Relaxed surfaces of BaGa2Se4 (Cccm)

Miller indices refer to the conventional cell with roughly a = 6.4 Å, b = 11.3 Å, c = 11.0 Å. A slab's termination, or an adsorbate's site, needn't be the most stable one. Unless it was free, the lattice is the bulk crystal's, which may come from another functional.

A (001) slab (8 Ba, 16 Ga and 32 Se atoms), relaxed in r2SCAN:
56
Lattice="11.4605 0 0 0 12.5992 0 0 0 27.2065" pbc="T T F"
Ba 2.865 0 8.465
Ba 8.595 6.3 8.465
Se 0.006 1.442 8.89
Se 5.736 4.858 8.89
Se 11.455 7.741 8.89
Se 5.725 11.157 8.89
Se 7.671 1.628 10.683
Ga 0.158 3.072 10.663
Ga 5.888 3.227 10.663
Se 1.941 4.672 10.683
Se 3.789 7.927 10.683
Ga 11.303 9.372 10.663
Ga 5.573 9.527 10.663
Se 9.52 10.972 10.683
Ga 5.878 0.057 10.826
Se 4.008 1.656 10.813
Se 9.739 4.643 10.813
Ga 0.147 6.243 10.826
Ga 5.583 6.356 10.826
Se 7.452 7.956 10.813
Se 1.722 10.943 10.813
Ga 11.313 12.543 10.826
Se 0.018 1.586 12.585
Se 5.749 4.714 12.585
Se 11.442 7.885 12.585
Se 5.712 11.014 12.585
Ba 8.595 3.08 13.603
Ba 2.865 3.22 13.603
Ba 2.865 9.379 13.603
Ba 8.595 9.52 13.603
Se 5.712 1.586 14.622
Se 11.442 4.714 14.622
Se 5.749 7.885 14.622
Se 0.018 11.014 14.622
Ga 11.313 0.057 16.381
Se 1.722 1.656 16.394
Se 7.452 4.643 16.394
Ga 5.583 6.243 16.381
Ga 0.147 6.356 16.381
Se 9.739 7.956 16.394
Se 4.008 10.943 16.394
Ga 5.878 12.543 16.381
Se 9.52 1.628 16.524
Ga 5.573 3.072 16.544
Ga 11.303 3.227 16.544
Se 3.789 4.672 16.524
Se 1.941 7.927 16.524
Ga 5.888 9.372 16.544
Ga 0.158 9.527 16.544
Se 7.671 10.972 16.524
Se 5.725 1.442 18.316
Se 11.455 4.858 18.316
Se 5.736 7.741 18.316
Se 0.006 11.157 18.316
Ba 2.865 0 18.741
Ba 8.595 6.3 18.741
